Relaxed structures from a DFT study of TaCl3 adsorbed on Al-terminated Al3Ta(110)

They can include metastable forms and reference structures, such as a clean host or a free molecule. Learned potentials proposed many of the starting structures, and made any amorphous part.

A slab (Al66Cl3Ta19), relaxed in rev-vdW-DF2 with the first 48 atoms held:
88
Lattice="10.8783 0 0 -2.7196 12.8247 0 0 0 25" pbc="T T F"
Al 1.36 2.138 6
Al 4.079 2.138 6
Al 6.799 2.138 6
Al 9.518 2.138 6
Al -1.36 6.412 6
Al 1.36 6.412 6
Al 4.079 6.412 6
Al 6.799 6.412 6
Al -1.36 10.687 6
Al 1.36 10.687 6
Al 4.079 10.687 6
Al 6.799 10.687 6
Al 0 0 7.36
Ta 2.72 0 7.36
Al 5.439 0 7.36
Ta 8.159 0 7.36
Ta 0 4.275 7.36
Al 2.72 4.275 7.36
Ta 5.439 4.275 7.36
Al 8.159 4.275 7.36
Al 0 8.55 7.36
Ta 2.72 8.55 7.36
Al 5.439 8.55 7.36
Ta 8.159 8.55 7.36
Al 1.36 2.138 8.72
Al 4.079 2.138 8.72
Al 6.799 2.138 8.72
Al 9.518 2.138 8.72
Al -1.36 6.412 8.72
Al 1.36 6.412 8.72
Al 4.079 6.412 8.72
Al 6.799 6.412 8.72
Al -1.36 10.687 8.72
Al 1.36 10.687 8.72
Al 4.079 10.687 8.72
Al 6.799 10.687 8.72
Ta 0 0 10.079
Al 2.72 0 10.079
Ta 5.439 0 10.079
Al 8.159 0 10.079
Al 0 4.275 10.079
Ta 2.72 4.275 10.079
Al 5.439 4.275 10.079
Ta 8.159 4.275 10.079
Ta 0 8.55 10.079
Al 2.72 8.55 10.079
Ta 5.439 8.55 10.079
Al 8.159 8.55 10.079
Al 4.08 2.139 11.419
Al 6.799 2.14 11.395
Al 9.522 2.143 11.404
Al 1.358 6.415 11.418
Al 4.078 6.411 11.415
Al 6.797 6.412 11.413
Al 9.516 6.414 11.413
Al -1.36 10.683 11.397
Al 1.36 10.681 11.441
Al 4.079 10.682 11.403
Al 6.799 10.688 11.398
Al 1.366 2.139 11.461
Ta 8.165 0.003 12.785
Ta -0.008 4.28 12.777
Ta 5.435 4.251 12.788
Ta 2.723 8.562 12.796
Ta 8.152 8.559 12.78
Ta 0.001 12.806 12.793
Al -0.006 0.022 12.985
Al 2.71 4.275 12.992
Al 8.157 4.297 12.992
Al 5.44 8.534 12.999
Al 0.003 8.551 13.008
Al 2.73 12.822 12.978
Al 6.826 2.153 14.018
Al 9.508 2.161 14.05
Al -1.397 10.619 14.036
Al 4.102 10.674 14.032
Al 6.778 10.681 14.036
Al 4.079 2.183 14.149
Al 1.352 6.415 14.065
Al 4.075 6.415 14.059
Al 6.788 6.405 14.056
Al 9.511 6.416 14.055
Al 1.326 2.241 14.219
Al 1.368 10.647 14.216
Ta 2.508 0.061 15.437
Cl 4.272 1.456 16.459
Cl 1.234 11.028 16.539
Cl -2.172 12.333 16.599

A slab (Al66Cl3Ta19), relaxed in rev-vdW-DF2 with the first 48 atoms held:
88
Lattice="10.8783 0 0 -2.7196 12.8247 0 0 0 25" pbc="T T F"
Al 1.36 2.138 6
Al 4.079 2.138 6
Al 6.799 2.138 6
Al 9.518 2.138 6
Al -1.36 6.412 6
Al 1.36 6.412 6
Al 4.079 6.412 6
Al 6.799 6.412 6
Al -1.36 10.687 6
Al 1.36 10.687 6
Al 4.079 10.687 6
Al 6.799 10.687 6
Al 0 0 7.36
Ta 2.72 0 7.36
Al 5.439 0 7.36
Ta 8.159 0 7.36
Ta 0 4.275 7.36
Al 2.72 4.275 7.36
Ta 5.439 4.275 7.36
Al 8.159 4.275 7.36
Al 0 8.55 7.36
Ta 2.72 8.55 7.36
Al 5.439 8.55 7.36
Ta 8.159 8.55 7.36
Al 1.36 2.138 8.72
Al 4.079 2.138 8.72
Al 6.799 2.138 8.72
Al 9.518 2.138 8.72
Al -1.36 6.412 8.72
Al 1.36 6.412 8.72
Al 4.079 6.412 8.72
Al 6.799 6.412 8.72
Al -1.36 10.687 8.72
Al 1.36 10.687 8.72
Al 4.079 10.687 8.72
Al 6.799 10.687 8.72
Ta 0 0 10.079
Al 2.72 0 10.079
Ta 5.439 0 10.079
Al 8.159 0 10.079
Al 0 4.275 10.079
Ta 2.72 4.275 10.079
Al 5.439 4.275 10.079
Ta 8.159 4.275 10.079
Ta 0 8.55 10.079
Al 2.72 8.55 10.079
Ta 5.439 8.55 10.079
Al 8.159 8.55 10.079
Al 1.36 2.143 11.417
Al 4.081 2.134 11.414
Al 6.803 2.135 11.412
Al 9.521 2.142 11.415
Al -1.36 6.407 11.402
Al 1.359 6.407 11.444
Al 4.079 6.409 11.39
Al 6.799 6.413 11.397
Al -1.36 10.69 11.395
Al 1.359 10.689 11.415
Al 6.795 10.694 11.403
Al 4.073 10.688 11.467
Ta 8.168 0.003 12.775
Ta -0.001 4.295 12.792
Ta 5.442 4.279 12.786
Ta 2.718 8.53 12.797
Ta 8.152 8.556 12.784
Ta 0.004 12.805 12.79
Al 0.001 0.025 12.989
Al 5.449 -0.001 12.996
Al 2.715 4.27 13.015
Al 8.161 4.266 12.997
Al -0.012 8.55 12.973
Al 5.444 8.574 12.981
Al 4.115 6.344 14.026
Al 6.823 6.408 14.033
Al 9.497 6.404 14.032
Al -1.389 10.704 14.017
Al 6.807 10.712 14.049
Al 1.369 2.136 14.065
Al 4.081 2.133 14.059
Al 6.809 2.137 14.056
Al 9.527 2.148 14.053
Al 1.357 10.737 14.137
Al 1.35 6.375 14.218
Al 4.117 10.791 14.236
Ta 2.922 8.616 15.435
Cl 1.462 6.77 16.54
Cl 4.871 7.911 16.542
Cl 1.169 10.025 16.451

A slab (Al66Cl3Ta19), relaxed in rev-vdW-DF2 with the first 48 atoms held:
88
Lattice="10.8783 0 0 -2.7196 12.8247 0 0 0 25" pbc="T T F"
Al 1.36 2.138 6
Al 4.079 2.138 6
Al 6.799 2.138 6
Al 9.518 2.138 6
Al -1.36 6.412 6
Al 1.36 6.412 6
Al 4.079 6.412 6
Al 6.799 6.412 6
Al -1.36 10.687 6
Al 1.36 10.687 6
Al 4.079 10.687 6
Al 6.799 10.687 6
Al 0 0 7.36
Ta 2.72 0 7.36
Al 5.439 0 7.36
Ta 8.159 0 7.36
Ta 0 4.275 7.36
Al 2.72 4.275 7.36
Ta 5.439 4.275 7.36
Al 8.159 4.275 7.36
Al 0 8.55 7.36
Ta 2.72 8.55 7.36
Al 5.439 8.55 7.36
Ta 8.159 8.55 7.36
Al 1.36 2.138 8.72
Al 4.079 2.138 8.72
Al 6.799 2.138 8.72
Al 9.518 2.138 8.72
Al -1.36 6.412 8.72
Al 1.36 6.412 8.72
Al 4.079 6.412 8.72
Al 6.799 6.412 8.72
Al -1.36 10.687 8.72
Al 1.36 10.687 8.72
Al 4.079 10.687 8.72
Al 6.799 10.687 8.72
Ta 0 0 10.079
Al 2.72 0 10.079
Ta 5.439 0 10.079
Al 8.159 0 10.079
Al 0 4.275 10.079
Ta 2.72 4.275 10.079
Al 5.439 4.275 10.079
Ta 8.159 4.275 10.079
Ta 0 8.55 10.079
Al 2.72 8.55 10.079
Ta 5.439 8.55 10.079
Al 8.159 8.55 10.079
Al 1.36 2.139 11.399
Al 4.08 2.142 11.402
Al 6.799 2.143 11.431
Al 9.516 2.14 11.425
Al -1.356 6.411 11.412
Al 1.362 6.414 11.413
Al 4.081 6.415 11.416
Al 6.801 6.409 11.416
Al -1.361 10.685 11.401
Al 1.36 10.684 11.399
Al 4.08 10.683 11.428
Al 6.796 10.684 11.435
Ta 2.713 0 12.784
Ta 8.165 0.004 12.78
Ta 0.01 4.274 12.776
Ta 5.439 4.258 12.795
Ta 8.166 8.544 12.777
Ta 2.722 8.573 12.792
Al 5.432 0.002 12.974
Al 2.721 4.294 12.996
Al 8.16 4.269 13
Al 0.002 8.533 12.994
Al 5.443 8.55 12.999
Al -2.712 12.819 12.991
Al 4.058 2.149 14.028
Al 1.375 2.15 14.041
Al -1.346 10.67 14.044
Al 1.338 10.677 14.024
Al 9.553 2.226 14.103
Al -1.35 6.407 14.053
Al 1.373 6.422 14.054
Al 4.089 6.41 14.061
Al 6.806 6.408 14.06
Al 6.831 10.588 14.137
Al 6.798 2.163 14.186
Al 4.081 10.663 14.172
Ta 5.731 12.812 15.435
Cl 6.847 1.657 16.508
Cl 4.041 11.265 16.487
Cl 10.426 0.067 16.67
